Relaxed crystal structures

MgMo2O7 (P21/c), relaxed in SCAN:
{"group": "P2_1/c", "cell": {"a": 8.115, "b": 5.694, "c": 14.926, "beta": 114.95}, "sites": [["Mg", "4e", 0.0165, 0.1259, 0.4103], ["Mo", "4e", 0.2475, 0.6229, 0.3636], ["Mo", "4e", 0.2903, 0.1348, 0.1283], ["O", "4e", 0.1076, 0.6089, 0.2388], ["O", "4e", 0.1394, 0.1316, 0.5655], ["O", "4e", 0.1731, 0.6282, 0.5971], ["O", "4e", 0.1978, 0.1116, 0.9238], ["O", "4e", 0.1993, 0.622, 0.91], ["O", "4e", 0.3525, 0.1765, 0.251], ["O", "4e", 0.4928, 0.625, 0.3893]]}
